Relaxed structures: Fm-3m Pd(100) on P63/mcm Hf5Al3N(10-10)

6 cells of Pd(100) on 1 of Hf5Al3N(10-10), with [011] along [0001]; the film is strained by +2.1% and −2.9% in the plane and +0.7% along its normal. The learned potential PET-MAD placed the film on the substrate, for up to three pairs of terminations. DFT then relaxed up to 6 Å on each side of the interface, with the rest of the substrate held and the rest of the film rigid, and the same atoms of each slab alone.

The interface (Al12Hf20N4Pd36), relaxed in r2SCAN+rVV10:
72
Lattice="5.6287 0 0 0 8.0311 0 0 0 38.4" pbc="T T F"
Al 1.414 2.462 7.186
Al 4.224 5.57 7.187
Hf 0.001 0 7.765
Hf 2.816 0 7.765
Hf 4.223 3.095 8.571
Hf 1.41 4.934 8.572
Al 4.221 0.77 10.096
Hf 1.41 2.196 10.079
N 0.001 4.013 10.112
N 2.816 4.015 10.11
Hf 4.225 5.831 10.079
Al 1.408 7.258 10.096
Hf 4.224 3.109 11.684
Hf 1.409 4.923 11.683
Hf 0 0 12.415
Hf 2.814 0 12.415
Al 1.407 2.395 12.904
Al 4.221 5.636 12.904
Al 4.221 1.621 14.244
Al 1.407 6.41 14.244
Hf 0 4.016 14.733
Hf 2.814 4.016 14.733
Hf 1.403 0.901 15.486
Hf 4.217 7.13 15.485
Al 1.435 3.254 17.044
Al 4.248 4.777 17.044
N 5.58 0.016 17.067
Hf 4.197 1.824 17.065
Hf 1.383 6.207 17.065
N 2.766 8.015 17.067
Hf 1.33 0.912 18.624
Hf 4.144 7.119 18.624
Hf 0.038 3.824 19.39
Hf 2.852 4.208 19.391
Al 3.884 1.595 19.875
Al 1.069 6.436 19.875
Pd 5.524 0.231 21.079
Pd 2.71 7.8 21.079
Pd 1.789 2.377 21.185
Pd 4.602 5.653 21.185
Pd 4.703 2.941 21.652
Pd 1.887 5.09 21.652
Pd 3.322 1.293 23.373
Pd 0.507 6.738 23.374
Pd 0.535 1.354 23.459
Pd 3.349 6.676 23.459
Pd 0.481 4.028 23.591
Pd 3.295 4.002 23.59
Pd 4.731 0.003 25.413
Pd 1.917 8.027 25.413
Pd 1.913 2.656 25.465
Pd 4.717 2.651 25.463
Pd 1.902 5.38 25.463
Pd 4.728 5.375 25.465
Pd 0.503 1.338 27.404
Pd 3.317 1.338 27.404
Pd 0.503 4.015 27.404
Pd 3.317 4.015 27.404
Pd 0.503 6.692 27.404
Pd 3.317 6.692 27.404
Pd 1.907 2.67 29.349
Pd 4.721 2.67 29.349
Pd 1.907 5.347 29.349
Pd 4.721 5.347 29.349
Pd 1.907 8.024 29.349
Pd 4.721 8.024 29.349
Pd 0.5 1.333 31.285
Pd 3.314 1.333 31.285
Pd 0.5 4.01 31.285
Pd 3.314 4.01 31.285
Pd 0.5 6.687 31.285
Pd 3.314 6.687 31.285

The strained slab of Fm-3m Pd(100) alone (Pd36), relaxed in r2SCAN+rVV10:
36
Lattice="5.6287 0 0 0 8.0311 0 0 0 23.04" pbc="T T F"
Pd 1.902 0.001 6.671
Pd 1.897 2.679 6.672
Pd 4.712 2.676 6.671
Pd 1.897 5.354 6.671
Pd 4.711 5.352 6.672
Pd 4.716 8.029 6.671
Pd 0.493 1.337 8.602
Pd 3.307 1.337 8.602
Pd 0.489 4.015 8.606
Pd 3.304 4.013 8.606
Pd 0.492 6.691 8.602
Pd 3.306 6.691 8.602
Pd 1.899 0 10.546
Pd 1.897 2.677 10.548
Pd 4.711 2.673 10.547
Pd 1.896 5.355 10.547
Pd 4.711 5.351 10.548
Pd 4.713 8.028 10.546
Pd 0.49 1.336 12.488
Pd 3.305 1.336 12.488
Pd 0.49 4.013 12.488
Pd 3.305 4.013 12.488
Pd 0.49 6.69 12.488
Pd 3.305 6.69 12.488
Pd 1.894 2.669 14.434
Pd 4.709 2.669 14.434
Pd 1.894 5.346 14.434
Pd 4.709 5.346 14.434
Pd 1.894 8.023 14.434
Pd 4.709 8.023 14.434
Pd 0.487 1.331 16.369
Pd 3.301 1.331 16.369
Pd 0.487 4.008 16.369
Pd 3.301 4.008 16.369
Pd 0.487 6.685 16.369
Pd 3.301 6.685 16.369
